Relaxed structures from a DFT study of interstitial O near the interface of amorphous HfO2 on amorphous InGaZnO4

They can include metastable forms and reference structures, such as a clean host or a free molecule. Learned potentials proposed many of the starting structures, and made any amorphous part.

A periodic cell (Ga40Hf80In40O321Zn40, charge -2), relaxed in HSE06:
521
Lattice="11 11 0 -11 11 0 0 0 26.3517" pbc="T T T"
O -3.072 12.075 0.031
O -4.931 8.423 0.076
O 6.074 8.415 0.127
O 7.932 12.092 0.071
In 1.734 9.334 0.228
In -9.285 9.328 0.269
O 4.358 5.745 0.443
O 4.355 16.751 0.436
O -5.801 11.105 0.477
O 5.218 11.08 0.488
Ga 0.845 4.337 0.725
O -7.565 8.295 0.676
O 3.441 8.295 0.675
Ga 0.852 15.339 0.713
O -0.617 5.617 0.85
In -1.402 13.105 0.916
O -0.623 16.601 0.869
In -1.394 2.102 0.967
Zn -5.768 13.045 1.022
Zn 5.253 13.024 1.02
O 0.204 7.985 1.11
O 0.18 18.973 1.143
O -3.325 9.788 1.487
O 7.683 9.809 1.527
Zn 6.965 7.443 1.589
Zn -4.01 7.504 1.567
O -3.81 5.425 1.684
O -3.809 16.39 1.693
In -6.156 9.575 1.802
In 4.865 9.562 1.83
O 0.767 10.294 1.848
In -1.285 9.559 1.865
O -10.269 10.3 1.875
In -9.116 12.041 1.933
In 1.9 12.03 1.922
In -1.299 20.518 1.906
O 0.74 2.83 1.989
O 1.833 5.368 1.979
Zn -3.716 11.604 2.026
O 0.77 13.834 1.978
O 1.842 16.379 1.964
Zn 7.29 11.599 2.108
Ga -1.994 5.52 2.199
In 3.636 6.606 2.217
O 3.657 13.129 2.201
O -7.359 13.158 2.204
Ga -1.993 16.49 2.221
In 3.65 17.606 2.238
O -2.206 7.457 2.289
O -2.233 18.435 2.324
Ga 0.653 6.779 2.45
O -4.369 13.412 2.379
O 6.634 13.405 2.378
Ga 0.653 17.765 2.473
O -1.752 3.685 2.627
O -1.708 11.82 2.632
O -1.75 14.64 2.633
O 9.26 11.893 2.732
O 5.361 7.74 2.786
O -5.619 7.763 2.753
O -7.793 10.447 2.817
O 3.225 10.434 2.824
Zn 2.947 14.77 2.848
Zn 2.965 3.786 2.914
Zn 6.242 15.195 2.938
Zn -4.782 15.204 2.981
O 1.99 7.823 3.112
O 1.973 18.844 3.108
O -5.138 10.844 3.349
O 5.875 10.831 3.426
O 4.516 15.838 3.414
O 4.506 4.899 3.477
O -0.532 5.94 3.614
Ga -9.369 9.636 3.579
Ga 1.653 9.613 3.575
O -0.539 16.907 3.62
Zn -6.749 11.927 3.705
Zn 4.253 11.92 3.716
In 0.1 3.861 3.802
In 0.11 14.833 3.8
O -0.666 9.279 3.914
Zn -2.832 13.44 3.87
Zn 8.218 13.451 3.884
O -0.725 20.288 3.96
O -9.776 11.612 4.109
O 1.239 11.603 4.096
O -3.323 5.996 4.53
In -1.864 7.594 4.508
O 2.006 15.005 4.542
O -3.35 16.967 4.546
In -1.906 18.576 4.529
O 1.987 4.04 4.574
In -0.79 11.353 4.592
In -5.174 7.214 4.729
In 10.211 11.356 4.67
In 5.787 7.171 4.759
Ga -4.134 10.393 4.791
O 3.716 17.815 4.801
O 3.683 6.847 4.949
O -3.678 8.669 4.93
Ga 6.844 10.364 4.894
O 7.272 8.627 5
O -4.235 14.3 5.006
O 6.795 14.278 5.008
O -0.829 2.654 5.186
O -2.816 11.686 5.199
O -0.803 13.607 5.176
O 8.193 11.63 5.299
O -8.96 9.425 5.414
O 2.107 9.442 5.422
O -7.255 12.741 5.36
O 3.772 12.681 5.407
In 3.671 15.822 5.476
In 3.614 4.85 5.571
Ga -3.735 4.815 5.884
Ga -3.756 15.809 5.927
Zn -5.569 13.164 6.048
Ga 2.994 18.976 5.992
Ga 3.005 8.018 6.144
In 2.041 11.606 6.095
In -8.974 11.673 6.115
Zn 5.483 13.108 6.067
O -5.041 11.091 6.236
O -5.364 5.618 6.254
O 5.629 5.628 6.322
O 5.978 11.052 6.366
O -1.104 7.491 6.466
O -0.014 10.701 6.468
O -1.112 18.458 6.456
O -6.242 8.432 6.592
O -0.002 21.803 6.572
Zn 0.379 19.755 6.745
O 4.732 8.465 6.773
Zn 0.386 8.757 6.767
Ga -0.315 3.027 6.941
Ga -0.417 13.992 6.947
Ga -3.29 11.944 7.084
Ga 7.837 11.957 7.152
O 1.829 18.269 7.17
O 0.04 15.712 7.347
O 0.07 4.771 7.37
O -2.679 4.869 7.388
O 1.801 7.399 7.357
Ga -6.11 10.097 7.373
O -2.707 15.85 7.432
O 1.169 2.09 7.502
Ga 4.868 10.139 7.511
O 3.323 15.411 7.469
O 3.32 4.58 7.588
Ga -1.246 6.063 7.572
O -7.83 10.68 7.644
O 0.98 12.886 7.585
Ga -1.262 17.035 7.569
Zn -5.473 6.956 7.691
O 3.13 10.725 7.742
O -4.543 13.226 7.676
O 6.532 13.222 7.685
O -1.725 2.143 7.816
Zn 5.5 6.942 7.776
O -1.844 13.12 7.771
Zn 1.746 16.508 7.938
O -2.538 10.511 7.958
Zn 1.721 5.582 8.119
O 8.516 10.594 8.175
In -0.634 11.315 8.385
In 10.506 11.35 8.616
O -3.841 7.232 8.656
O 7.129 7.291 8.729
O 0.583 20.25 8.69
O 0.613 9.485 8.815
In -3.199 3.437 8.923
O -5.17 10.348 8.881
In -3.287 14.42 9.009
O 5.727 10.436 9.082
Zn 2.132 2.195 9.211
In -3.45 9.151 9.213
Ga -8.672 9.989 9.172
Zn 1.974 13.217 9.174
Ga 4.195 15.501 9.166
O 4.45 17.389 9.166
Ga 4.19 4.542 9.317
O 4.48 6.441 9.34
O -0.701 6.58 9.319
In 7.548 9.187 9.291
Ga 2.362 9.988 9.285
O -0.811 17.582 9.308
Zn -5.647 12.278 9.377
Zn 5.407 12.402 9.466
O -7.031 13.729 9.585
O 3.872 13.686 9.566
O -9.613 11.417 9.723
O -7.501 8.802 9.915
Ga -0.082 8.256 10.023
O 6.055 15.475 9.956
O 2.309 16.359 9.966
Ga -0.134 19.22 10.012
O 3.609 8.897 10.051
O -4.906 15.484 10.085
O 2.366 5.363 10.157
O 2.1 11.441 10.331
O -0.931 11.796 10.326
O -4.009 12.869 10.269
O 7.055 13.003 10.293
Ga 3.05 18.064 10.445
In -4.745 6.583 10.515
O -1.73 8.889 10.479
O 9.924 12.045 10.526
O -1.917 14.892 10.542
O -2.02 3.953 10.57
In 6.298 6.591 10.598
Ga 3.125 7.116 10.624
O -6.902 11.312 10.618
O -1.716 19.987 10.584
Ga -1.371 5.653 10.787
Ga -1.436 16.629 10.767
O 1.309 13.761 10.929
O -4.627 8.725 10.985
O 1.563 2.57 11.085
O 1.369 7.901 11.11
O 6.453 8.814 11.107
Ga -6.238 9.677 11.069
Ga 4.871 9.871 11.13
O 1.317 18.829 11.076
In -2.7 11.748 11.318
O 4.928 11.712 11.335
In 8.15 11.684 11.373
Ga 1.625 15.45 11.501
Zn 0.628 0.742 11.563
O -2.864 6.38 11.571
Zn 0.559 11.495 11.551
In 3.256 12.877 11.649
O -2.843 17.443 11.603
Ga 1.727 4.288 11.678
Zn 6.592 14.376 11.682
O -6.577 6.712 11.751
O -0.013 5.068 11.897
In -7.283 12.884 11.899
Zn -4.442 14.17 11.873
O -0.017 16.252 11.904
O 4.53 6.767 11.958
O 3.539 3.988 12.199
O 3.319 14.984 12.204
In -1.312 3.199 12.438
In -2.388 8.38 12.434
In -2.44 19.456 12.508
In -1.126 14.315 12.562
O 0.322 21.032 12.555
O 0.137 9.918 12.654
O 4.188 9.492 12.821
O -2.884 10.382 12.787
O -5.382 12.614 12.788
O -2.889 13.223 12.831
O -6.677 9.485 12.858
O 7.747 13.191 12.908
Ga 4.32 16.313 12.894
Ga 1.011 19.364 12.929
Ga 4.476 5.267 13.022
Ga 0.972 8.334 13.012
O 8.028 10.517 13.01
O -0.223 12.527 13.083
O 6.046 15.565 13.126
O -0.36 1.61 13.25
O -0.642 7.377 13.286
O -4.798 15.592 13.285
O -8.478 12.011 13.36
O 1.999 17.75 13.45
O -0.645 18.561 13.377
O 1.977 6.726 13.496
Zn 5.46 8.302 13.507
O 2.553 12.127 13.451
O 1.215 3.908 13.649
Zn -3.299 5.793 13.684
Zn -5.349 8.49 13.714
Zn -1.162 10.881 13.75
O 0.943 14.91 13.719
Zn -3.313 16.897 13.742
O -3.729 7.647 13.794
O 7.184 7.722 13.818
Zn 10.168 10.729 13.893
O -1.662 4.587 13.969
O -1.706 15.797 13.97
Hf 0.217 5.672 14.112
Zn -7.79 10.355 14.162
Zn 3.184 10.381 14.169
Hf 0.218 16.799 14.152
Hf -4.202 12.338 14.442
Hf 1.291 2.092 14.502
Hf 7.299 11.99 14.619
Hf 1.19 13.104 14.556
O 4.227 16.612 14.727
O 1.804 19.892 14.734
O 4.281 5.551 14.836
O 1.8 8.89 14.775
O 5.473 13.295 15.103
O -2.465 11.328 15.189
Hf 2.966 7.135 15.296
O 4.66 8.274 15.348
O -5.877 13.355 15.265
Hf 3 18.271 15.278
O 8.817 10.882 15.361
Hf 5.597 15.281 15.383
O -6.242 8.306 15.462
O -10.51 11.308 15.513
O -3.454 13.976 15.467
Hf -5.196 15.248 15.513
O -3.7 5.172 15.623
O 0.473 11.362 15.624
O -0.62 13.731 15.634
O -5.144 10.933 15.73
O 8.262 13.355 15.731
O 1.621 5.671 15.846
O 5.965 10.886 15.759
O 1.651 16.809 15.807
O -0.127 2.798 15.927
O -0.823 5.981 15.889
O -3.731 16.565 15.921
O -8.404 13.478 16.01
O 2.576 13.651 15.996
O -0.806 17.021 15.955
O -7.884 10.73 16.082
O 3.216 10.8 16.097
Hf -1.946 15.34 16.113
Hf -1.86 4.255 16.165
Hf -1.272 12.066 16.516
Hf 9.839 12.137 16.549
Hf 4.476 12.261 16.584
Hf -9.732 9.799 16.724
Hf 1.264 9.755 16.707
Hf -6.676 12.2 16.679
Hf 5.798 9.065 16.799
O -3.484 7.878 16.912
Hf -5.039 9.179 16.946
O 7.495 8.139 16.96
O -0.247 8.256 17.113
O 2.364 7.872 17.161
O 2.399 18.929 17.173
O -0.214 19.27 17.156
O 5.328 15.331 17.334
Hf 0.555 6.415 17.426
O -5.601 15.399 17.434
Hf 0.6 17.431 17.428
Hf 1.685 3.349 17.579
O -0.009 15.226 17.571
O -0.154 4.359 17.674
Hf 1.866 14.385 17.731
O -0.733 10.56 17.785
O 10.406 10.627 17.822
O -2.73 4.64 17.941
O 5.086 7.457 17.942
O -5.85 7.581 18.042
O -2.638 15.588 17.99
Hf -4.26 6.158 18.13
Hf -2.026 8.701 18.137
O 5.858 12.511 18.062
O -5.178 12.566 18.078
Hf -4.251 17.123 18.08
Hf -1.966 19.784 18.146
O -1.739 1.984 18.307
O -3.479 10.134 18.272
O -1.76 12.933 18.274
O -8.873 10.332 18.42
O 2.145 10.261 18.398
O -7.588 13.331 18.374
O 3.503 13.256 18.354
O 5.025 9.995 18.507
O -6.133 10.132 18.475
O 2.072 5.178 18.578
O 7.928 10.43 18.594
O 2.17 16.241 18.599
O 0.941 2.032 18.803
O 1.014 12.964 18.796
Hf 3.515 8.517 19.026
Hf -7.51 8.578 19.023
Hf -5.782 14.287 19.186
Hf 5.267 14.26 19.177
Hf -1.149 14.745 19.227
O -2.845 18.18 19.177
Hf -1.22 3.751 19.288
O -0.435 6.199 19.326
O -2.898 7.188 19.256
O -0.405 17.09 19.283
O -5.197 5.339 19.692
O 1.659 7.791 19.733
Hf -4.738 11.321 19.692
Hf -1.175 11.416 19.652
Hf 9.662 11.433 19.658
O -5.13 16.317 19.735
O 1.633 18.821 19.719
Hf 6.316 11.277 19.767
Hf 2.587 11.807 19.755
Hf -8.482 11.87 19.764
O -1.03 9.099 19.927
O -1.037 20.013 19.989
O -4.18 13.527 20.222
O 6.856 13.548 20.212
Hf 1.349 5.788 20.378
O -6.464 12.293 20.429
O 4.59 12.279 20.43
Hf 1.367 16.823 20.389
O -2.409 4.769 20.503
O -2.3 15.738 20.535
O 3.03 9.928 20.629
O 4.255 7.613 20.667
O -6.773 7.652 20.684
O -8.039 9.962 20.657
O -2.865 11.082 20.695
O -10.511 11.205 20.682
O 0.587 11.175 20.678
O -1.237 13.183 20.72
O 0.467 15.049 20.695
O -1.328 2.217 20.762
O 0.346 4.088 20.759
O 4.184 14.84 20.8
O -6.849 14.864 20.819
Hf -1.761 6.628 20.929
Hf -1.758 17.659 20.881
O 8.104 11.191 20.953
Hf 0.776 9.115 21.062
Hf 0.767 20.158 21.068
O 6.002 9.912 21.443
O -5.006 9.961 21.445
O -8.754 13.046 21.449
O 2.308 13.008 21.423
Hf 4.671 5.746 21.581
Hf 4.667 16.752 21.574
Hf -3.473 14.61 21.748
O 0.133 18.029 21.744
Hf -3.44 3.579 21.792
O 0.129 7.056 21.762
Hf 0.343 2.274 21.897
O -3.055 7.828 21.872
Hf 0.413 13.294 21.865
O -3.065 18.821 21.873
O 2.53 5.945 21.982
O 2.541 16.947 21.995
O -4.503 5.243 22.276
Hf -6.82 9.245 22.263
Hf 4.206 9.228 22.267
Hf -3.1 9.789 22.32
Hf -6.875 13.358 22.343
Hf 4.156 13.352 22.338
O -4.504 16.245 22.304
Hf 7.918 9.77 22.393
O -0.91 9.579 22.541
O 2.086 8.696 22.606
O 2.066 19.698 22.622
O -0.916 20.549 22.601
O -2.091 5.568 22.842
O -6.969 11.246 22.865
O 4.062 11.234 22.864
O -4.831 13.465 22.908
O 6.195 13.465 22.922
O -2.081 16.61 22.853
O -5.905 7.409 23.094
O 5.086 7.405 23.1
O 4.141 4.306 23.232
O -2.25 13.887 23.201
O 4.151 15.303 23.215
O -2.218 2.857 23.251
Hf 1.542 6.971 23.448
O 0.579 0.842 23.476
O 0.605 11.848 23.45
O 0.421 14.423 23.529
Hf 1.526 17.972 23.451
O 0.419 3.417 23.555
Hf -3.776 6.75 23.567
Hf -3.758 17.742 23.576
O -2.485 11.149 23.938
O 8.52 11.116 24.028
O -3.741 8.811 24.063
O 7.24 8.791 24.113
Hf -0.604 10.438 24.345
O -7.743 13.129 24.329
O 3.269 13.129 24.31
Hf -1.314 15.427 24.325
Hf -1.309 4.429 24.356
Hf 10.402 10.42 24.399
O -7.03 9.283 24.51
O 3.977 9.283 24.521
Hf -3.643 12.99 24.535
O 0.085 6.043 24.572
O -4.874 11.339 24.586
O 6.136 11.345 24.605
Hf 7.371 12.991 24.58
O 0.083 17.034 24.585
O 2.95 6.367 24.71
O 2.943 17.358 24.698
O -5.121 5.869 24.896
O 0.623 8.655 24.881
Hf -6.871 11.254 24.887
Hf 4.142 11.255 24.884
O -5.11 16.873 24.91
O 0.623 19.64 24.918
Hf 1.197 2.068 25.016
Hf 1.207 13.068 25
Hf 3.973 4.372 25.189
O -2.504 6.423 25.22
Hf 3.98 15.371 25.177
O -2.505 17.395 25.245
Hf -6.437 7.436 25.331
Hf 4.582 7.438 25.337
O -2.828 3.68 25.518
O -2.809 14.647 25.51
Hf -0.839 7.307 25.84
O -1.692 9.275 25.849
Hf -3.718 10.033 25.758
Hf 7.285 10.041 25.802
O -5.475 14.119 25.785
O 5.525 14.111 25.785
O -0.305 3.318 25.949
O -0.181 11.79 25.912
O -0.289 14.323 25.93
Hf -0.845 18.284 25.863
O -1.697 20.25 25.894
O -0.178 0.787 25.953
O 2.22 3.714 26.003
O 2.232 14.712 25.994
O -8.613 11.377 26.139
O 2.395 11.391 26.121
Zn -4.226 4.801 26.263
Zn -4.205 15.779 26.256
